Relaxed structures from a DFT study of O on C's site at the 90° Shockley partial in C (Fd-3m)

They can include metastable forms and reference structures, such as a clean host or a free molecule. Learned potentials proposed many of the starting structures, and made any amorphous part.

The defect in the dipole's cell (C575O, charge +2), relaxed in r2SCAN:
576
Lattice="12.3639 -12.4029 0.0097 13.8274 12.4029 -0.0127 0 0 10.0687" pbc="T T T"
C 12.923 -10.569 0.013
C 14.336 -10.036 0.015
C 9.909 -8.525 0.01
C 14.276 -8.493 0.011
C 11.361 -7.994 0.01
C 15.7 -7.96 0.008
C 6.918 -6.466 0.01
C 11.337 -6.442 0.009
C 15.688 -6.434 0.008
C 12.796 -5.927 0.01
C 12.813 -4.384 0.01
C 17.145 -4.408 0.01
C 14.28 -3.877 0.01
C 18.591 -3.921 0.018
C 5.402 -3.849 0.002
C 9.895 -3.844 0.006
C 18.629 -2.392 0.039
C 9.956 -2.29 0.009
C 14.338 -2.339 0.011
C 2.362 -1.815 0.013
C 11.475 -1.79 0.01
C 15.812 -1.838 0.009
C 2.197 -0.247 0.03
C 11.623 -0.245 0.02
C 0.708 0.264 0.012
C 4.98 0.317 0.045
C 13.109 0.261 0.01
C 13.252 1.806 0.009
C 22.37 1.762 0.002
C 4.833 1.893 0.006
C 8.998 1.93 0.018
C 19.249 2.219 0.031
C 14.742 2.315 0.007
C 23.81 2.329 0
C 10.431 2.377 0.007
C 19.266 3.809 0.011
C 10.486 3.902 0.004
C 14.816 3.86 0.005
C 20.754 4.345 0.003
C 11.934 4.395 0.003
C 16.301 4.366 0.005
C 11.957 5.927 0.001
C 16.319 5.922 0.002
C 7.638 5.951 -0.004
C 9.08 6.438 0.006
C 13.402 6.44 -0.001
C 17.79 6.441 0.002
C 9.078 7.949 0.017
C 13.385 7.981 -0.004
C 17.769 8.008 -0.004
C 10.505 8.462 -0.008
C 14.823 8.505 -0.004
C 14.759 10.052 -0.005
C 20.068 -1.935 0.098
C 8.775 0.448 0.174
C 20.376 -0.466 0.385
C 7.273 0.458 0.842
C 21.902 -0.447 1.081
C 6.946 1.946 1.139
C 7.661 -3.815 1.234
C 7.673 -2.234 1.203
C 24.744 0.245 1.242
C 8.327 2.476 1.248
C 5.481 4.46 1.23
C 12.594 10.032 1.246
C 10.75 -10.588 1.265
C 12.175 -10.051 1.269
C 12.107 -8.506 1.268
C 16.424 -8.469 1.261
C 9.147 -8.028 1.267
C 13.543 -7.982 1.269
C 9.127 -6.452 1.264
C 13.523 -6.441 1.268
C 17.841 -6.438 1.255
C 19.284 -5.954 1.263
C 6.179 -5.941 1.268
C 10.601 -5.928 1.268
C 14.969 -5.926 1.267
C 19.291 -4.454 1.275
C 10.615 -4.368 1.268
C 14.989 -4.393 1.268
C 6.169 -4.349 1.258
C 20.722 -3.968 1.305
C 12.1 -3.862 1.27
C 16.44 -3.894 1.267
C 20.721 -2.473 1.338
C 16.497 -2.359 1.271
C 3.131 -2.322 1.273
C 12.165 -2.317 1.272
C 17.947 -1.879 1.277
C 22.117 -1.943 1.25
C 4.59 -1.761 1.282
C 13.656 -1.81 1.271
C 9.262 -1.74 1.251
C 13.781 -0.267 1.266
C 18.073 -0.324 1.256
C 4.437 -0.199 1.342
C 9.514 -0.19 1.314
C 15.277 0.245 1.263
C 2.892 0.293 1.302
C 10.972 0.283 1.287
C 19.899 1.693 1.327
C 11.101 1.832 1.271
C 15.442 1.788 1.262
C 2.712 1.855 1.267
C 21.538 2.22 1.264
C 12.565 2.33 1.268
C 16.97 2.285 1.267
C 4.1 2.404 1.258
C 17.029 3.839 1.264
C 21.492 3.817 1.258
C 12.637 3.872 1.263
C 8.347 3.962 1.257
C 18.527 4.336 1.272
C 9.785 4.426 1.261
C 14.103 4.38 1.262
C 9.801 5.938 1.264
C 14.126 5.925 1.259
C 18.534 5.922 1.262
C 11.238 6.44 1.259
C 15.587 6.441 1.259
C 11.227 7.966 1.256
C 15.567 7.994 1.256
C 12.651 8.492 1.253
C 17.022 8.526 1.256
C 14.005 10.566 1.25
C 13.857 12.137 1.25
C 19.54 0.158 1.454
C 7.37 -0.158 2.317
C 22.498 0.2 2.431
C 6.205 2.471 2.435
C 12.926 -10.568 2.528
C 14.337 -10.034 2.532
C 9.906 -8.529 2.524
C 14.276 -8.494 2.528
C 11.36 -7.996 2.525
C 15.7 -7.968 2.524
C 6.918 -6.466 2.526
C 11.337 -6.443 2.526
C 15.686 -6.442 2.524
C 8.391 -5.926 2.52
C 12.797 -5.927 2.526
C 17.122 -5.938 2.518
C 12.817 -4.382 2.527
C 17.136 -4.428 2.525
C 8.394 -4.341 2.511
C 18.574 -3.962 2.527
C 14.282 -3.874 2.526
C 5.433 -3.82 2.522
C 9.89 -3.837 2.526
C 18.594 -2.478 2.539
C 22.829 -2.406 2.517
C 9.941 -2.279 2.532
C 14.349 -2.333 2.527
C 5.391 -2.22 2.514
C 2.353 -1.817 2.526
C 11.469 -1.787 2.536
C 15.813 -1.834 2.525
C 7.02 -1.699 2.451
C 15.939 -0.286 2.517
C 24.043 -0.296 2.473
C 2.191 -0.246 2.535
C 17.398 0.191 2.492
C 0.713 0.264 2.518
C 13.115 0.262 2.54
C 17.656 1.741 2.543
C 13.255 1.807 2.528
C 22.34 1.761 2.495
C 4.808 1.943 2.525
C 8.966 1.879 2.517
C 14.745 2.314 2.524
C 23.8 2.321 2.505
C 10.416 2.354 2.525
C 19.263 3.812 2.548
C 10.478 3.892 2.521
C 14.818 3.86 2.521
C 6.202 3.968 2.472
C 20.755 4.346 2.522
C 11.93 4.389 2.521
C 16.304 4.366 2.521
C 7.632 4.456 2.508
C 11.954 5.923 2.518
C 16.322 5.926 2.518
C 7.639 5.955 2.518
C 9.083 6.437 2.526
C 13.401 6.438 2.516
C 17.797 6.448 2.518
C 9.081 7.941 2.537
C 13.384 7.98 2.513
C 17.779 8.025 2.513
C 10.502 8.467 2.517
C 14.821 8.503 2.513
C 14.755 10.05 2.509
C 11.854 10.545 2.499
C 19.977 -1.948 2.632
C 11.619 -0.244 2.551
C 8.822 0.318 2.555
C 19.248 2.232 2.576
C 5.029 0.446 2.696
C 19.656 -0.464 2.92
C 6.52 0.454 3.376
C 18.147 -0.449 3.622
C 21.959 -0.321 3.721
C 24.736 0.246 3.746
C 6.849 1.934 3.67
C 10.742 -10.59 3.777
C 12.172 -10.054 3.784
C 12.105 -8.507 3.785
C 16.423 -8.463 3.788
C 9.159 -8.01 3.784
C 13.542 -7.983 3.786
C 9.135 -6.445 3.78
C 13.522 -6.442 3.785
C 17.843 -6.437 3.774
C 6.178 -5.942 3.784
C 10.605 -5.923 3.783
C 14.967 -5.928 3.784
C 19.285 -5.948 3.786
C 6.169 -4.352 3.778
C 10.619 -4.366 3.783
C 14.988 -4.397 3.785
C 19.293 -4.446 3.794
C 20.728 -3.961 3.809
C 12.104 -3.861 3.785
C 16.435 -3.903 3.783
C 7.657 -3.816 3.769
C 20.722 -2.458 3.833
C 16.49 -2.379 3.785
C 3.121 -2.331 3.779
C 12.174 -2.316 3.788
C 7.665 -2.231 3.752
C 17.924 -1.93 3.771
C 22.098 -1.896 3.766
C 4.559 -1.763 3.777
C 13.664 -1.808 3.786
C 9.224 -1.741 3.81
C 13.802 -0.263 3.791
C 4.288 -0.192 3.839
C 15.289 0.245 3.781
C 2.842 0.287 3.804
C 10.924 0.289 3.821
C 20.133 1.723 3.842
C 11.093 1.832 3.79
C 15.442 1.789 3.785
C 2.708 1.859 3.785
C 12.565 2.328 3.785
C 16.96 2.288 3.783
C 21.587 2.293 3.783
C 4.1 2.42 3.785
C 8.291 2.396 3.759
C 17.026 3.842 3.782
C 21.525 3.848 3.777
C 8.329 3.925 3.767
C 12.637 3.871 3.78
C 18.524 4.346 3.79
C 9.776 4.408 3.777
C 14.103 4.378 3.779
C 5.484 4.456 3.752
C 9.796 5.926 3.78
C 14.127 5.923 3.776
C 18.532 5.925 3.78
C 11.237 6.432 3.775
C 15.586 6.439 3.776
C 11.227 7.958 3.771
C 15.566 7.991 3.772
C 12.652 8.49 3.769
C 17.017 8.522 3.771
C 12.595 10.034 3.762
C 14.008 10.567 3.765
C 13.861 12.136 3.756
C 9.369 -0.194 3.86
C 20.51 0.177 3.947
C 6.428 -0.177 4.83
C 12.923 -10.569 5.047
C 14.335 -10.036 5.049
C 9.911 -8.524 5.043
C 14.277 -8.492 5.046
C 11.362 -7.993 5.044
C 15.701 -7.96 5.043
C 6.919 -6.464 5.044
C 11.338 -6.441 5.043
C 15.688 -6.434 5.042
C 8.394 -5.929 5.036
C 12.798 -5.925 5.044
C 17.129 -5.927 5.037
C 8.399 -4.35 5.027
C 12.818 -4.38 5.044
C 17.147 -4.408 5.042
C 14.285 -3.872 5.044
C 5.402 -3.849 5.037
C 9.896 -3.844 5.04
C 22.833 -2.422 5.021
C 5.343 -2.292 5.027
C 9.958 -2.289 5.044
C 14.355 -2.329 5.044
C 2.361 -1.815 5.047
C 11.477 -1.79 5.044
C 15.829 -1.832 5.039
C 6.796 -1.724 4.962
C 15.999 -0.291 5.016
C 24.092 -0.289 5.006
C 17.553 0.199 4.98
C 22.646 0.192 4.965
C 0.707 0.264 5.046
C 13.119 0.261 5.044
C 17.698 1.741 5.016
C 13.256 1.806 5.044
C 22.373 1.761 5.03
C 4.833 1.893 5.04
C 14.746 2.313 5.041
C 23.811 2.33 5.033
C 10.431 2.378 5.042
C 6.207 2.451 4.967
C 19.27 3.813 5.047
C 10.487 3.902 5.039
C 14.818 3.859 5.04
C 6.197 3.958 5.001
C 20.757 4.349 5.036
C 7.631 4.446 5.023
C 11.934 4.395 5.037
C 16.303 4.364 5.039
C 11.957 5.927 5.035
C 16.32 5.921 5.036
C 7.638 5.95 5.031
C 9.082 6.434 5.04
C 13.402 6.44 5.033
C 17.79 6.441 5.037
C 9.081 7.941 5.047
C 13.385 7.981 5.03
C 17.769 8.008 5.031
C 10.506 8.461 5.024
C 14.823 8.505 5.03
C 14.759 10.052 5.029
C 11.86 10.542 5.016
C 18.593 -3.924 5.052
C 18.634 -2.397 5.057
C 20.078 -1.944 5.121
C 2.196 -0.247 5.064
C 11.629 -0.245 5.056
C 4.98 0.317 5.08
C 8.998 1.93 5.053
C 19.259 2.227 5.054
C 8.775 0.448 5.209
C 20.411 -0.467 5.369
C 7.273 0.458 5.877
C 21.911 -0.446 6.107
C 7.673 -2.234 6.238
C 6.946 1.946 6.173
C 10.75 -10.588 6.299
C 12.176 -10.051 6.304
C 12.107 -8.505 6.303
C 16.425 -8.468 6.295
C 9.149 -8.028 6.301
C 13.544 -7.981 6.303
C 9.128 -6.452 6.298
C 13.524 -6.439 6.302
C 17.842 -6.435 6.29
C 19.284 -5.951 6.301
C 6.18 -5.941 6.303
C 10.602 -5.927 6.302
C 14.971 -5.923 6.301
C 10.616 -4.367 6.302
C 14.992 -4.389 6.301
C 19.292 -4.448 6.31
C 6.17 -4.349 6.293
C 20.728 -3.978 6.334
C 12.102 -3.861 6.303
C 16.447 -3.888 6.301
C 7.662 -3.815 6.268
C 20.738 -2.487 6.35
C 16.508 -2.351 6.3
C 3.131 -2.321 6.307
C 12.168 -2.316 6.305
C 17.966 -1.869 6.307
C 22.128 -1.943 6.279
C 4.59 -1.761 6.316
C 13.662 -1.808 6.301
C 9.263 -1.74 6.285
C 13.797 -0.267 6.301
C 18.123 -0.325 6.297
C 9.515 -0.19 6.347
C 15.31 0.245 6.284
C 24.743 0.245 6.275
C 2.892 0.293 6.336
C 10.972 0.283 6.319
C 11.102 1.832 6.305
C 15.454 1.785 6.297
C 2.712 1.856 6.301
C 21.546 2.219 6.295
C 12.566 2.33 6.302
C 16.982 2.278 6.296
C 4.1 2.405 6.293
C 8.326 2.476 6.283
C 17.034 3.836 6.297
C 21.494 3.818 6.291
C 12.637 3.872 6.298
C 8.347 3.962 6.292
C 18.53 4.335 6.306
C 9.786 4.426 6.296
C 14.104 4.379 6.296
C 5.481 4.461 6.265
C 9.802 5.936 6.299
C 14.127 5.925 6.293
C 18.535 5.922 6.297
C 11.239 6.44 6.293
C 15.587 6.441 6.293
C 11.228 7.965 6.29
C 15.567 7.994 6.29
C 12.652 8.492 6.287
C 17.022 8.526 6.291
C 12.595 10.032 6.279
C 14.005 10.567 6.284
C 13.856 12.137 6.284
C 4.436 -0.199 6.376
C 19.572 0.171 6.358
C 19.924 1.692 6.355
C 7.37 -0.158 7.351
C 8.394 -4.341 7.545
C 5.391 -2.22 7.548
C 7.02 -1.699 7.485
C 24.045 -0.295 7.509
C 22.502 0.2 7.468
C 22.342 1.759 7.529
C 23.802 2.321 7.54
C 6.205 2.471 7.469
C 6.202 3.968 7.506
C 7.632 4.456 7.543
C 13.384 7.98 7.547
C 17.779 8.025 7.548
C 14.821 8.503 7.547
C 14.755 10.05 7.544
C 11.857 10.546 7.534
C 12.926 -10.568 7.563
C 14.337 -10.034 7.567
C 9.906 -8.53 7.558
C 14.277 -8.493 7.562
C 11.36 -7.996 7.56
C 15.702 -7.966 7.559
C 6.918 -6.467 7.56
C 11.337 -6.444 7.56
C 15.688 -6.438 7.558
C 8.391 -5.927 7.554
C 12.797 -5.927 7.56
C 17.127 -5.932 7.553
C 12.816 -4.383 7.56
C 17.14 -4.416 7.559
C 14.283 -3.875 7.56
C 18.58 -3.94 7.569
C 5.433 -3.82 7.556
C 9.89 -3.838 7.56
C 18.605 -2.429 7.573
C 22.833 -2.405 7.551
C 9.941 -2.279 7.566
C 14.345 -2.337 7.559
C 20.02 -1.995 7.628
C 2.353 -1.817 7.56
C 11.47 -1.787 7.568
C 15.819 -1.834 7.559
C 15.925 -0.298 7.559
C 2.19 -0.246 7.57
C 11.618 -0.244 7.582
C 17.468 0.217 7.563
C 0.712 0.264 7.552
C 8.822 0.318 7.588
C 13.116 0.262 7.567
C 13.256 1.806 7.56
C 17.67 1.751 7.583
C 4.808 1.943 7.559
C 8.966 1.879 7.551
C 19.251 2.219 7.606
C 14.748 2.313 7.556
C 10.416 2.354 7.559
C 19.267 3.809 7.581
C 10.478 3.892 7.555
C 14.819 3.86 7.554
C 20.757 4.343 7.556
C 11.93 4.389 7.555
C 16.305 4.365 7.554
C 11.954 5.923 7.552
C 16.323 5.925 7.551
C 7.639 5.957 7.553
C 9.083 6.436 7.561
C 13.401 6.438 7.551
C 17.797 6.447 7.552
C 9.083 7.941 7.571
C 10.504 8.467 7.552
C 5.029 0.446 7.731
O 19.925 -0.518 7.757
C 6.52 0.454 8.41
C 6.849 1.934 8.704
C 10.742 -10.59 8.813
C 12.172 -10.054 8.819
C 12.105 -8.507 8.82
C 16.423 -8.462 8.822
C 9.157 -8.015 8.819
C 13.543 -7.983 8.82
C 9.133 -6.447 8.814
C 13.522 -6.442 8.819
C 17.844 -6.435 8.809
C 6.178 -5.943 8.818
C 10.604 -5.925 8.817
C 14.968 -5.928 8.818
C 19.285 -5.944 8.82
C 6.169 -4.352 8.812
C 10.617 -4.368 8.817
C 14.983 -4.398 8.819
C 19.292 -4.438 8.83
C 20.728 -3.957 8.842
C 12.103 -3.863 8.819
C 16.437 -3.902 8.819
C 7.657 -3.817 8.803
C 16.466 -2.386 8.822
C 3.121 -2.331 8.813
C 12.168 -2.319 8.821
C 7.665 -2.231 8.786
C 17.938 -1.886 8.832
C 22.105 -1.895 8.806
C 4.559 -1.763 8.812
C 13.661 -1.809 8.819
C 9.224 -1.741 8.844
C 17.86 -0.433 8.807
C 13.784 -0.266 8.821
C 21.97 -0.317 8.771
C 15.276 0.246 8.814
C 24.736 0.246 8.783
C 2.842 0.287 8.838
C 11.092 1.832 8.823
C 15.439 1.791 8.818
C 2.708 1.859 8.819
C 12.564 2.328 8.817
C 16.959 2.295 8.82
C 21.586 2.281 8.818
C 4.1 2.42 8.82
C 8.291 2.395 8.793
C 17.025 3.845 8.817
C 21.519 3.841 8.813
C 8.329 3.925 8.801
C 12.636 3.871 8.814
C 18.524 4.344 8.824
C 9.776 4.408 8.812
C 14.103 4.379 8.813
C 5.484 4.457 8.786
C 9.795 5.928 8.815
C 14.126 5.924 8.81
C 18.532 5.924 8.813
C 11.237 6.433 8.81
C 15.586 6.439 8.809
C 11.227 7.959 8.806
C 15.566 7.991 8.806
C 12.652 8.491 8.804
C 17.017 8.522 8.805
C 12.595 10.034 8.798
C 14.008 10.567 8.8
C 13.861 12.137 8.791
C 20.729 -2.444 8.871
C 4.288 -0.192 8.873
C 9.368 -0.194 8.893
C 10.922 0.289 8.854
C 20.108 1.7 8.87
C 20.537 0.179 9.025
C 6.428 -0.177 9.864
C 6.797 -1.724 9.996
C 24.093 -0.289 10.044
C 17.51 0.22 10.049
C 22.646 0.193 10.013
C 6.207 2.452 10.001
C 6.198 3.958 10.035
C 8.392 -5.93 10.071
C 17.129 -5.928 10.071
C 8.398 -4.351 10.061
C 22.831 -2.421 10.062
C 5.343 -2.292 10.061
C 15.91 -0.309 10.063
C 17.678 1.754 10.061
C 7.631 4.446 10.056
C 11.86 10.542 10.053
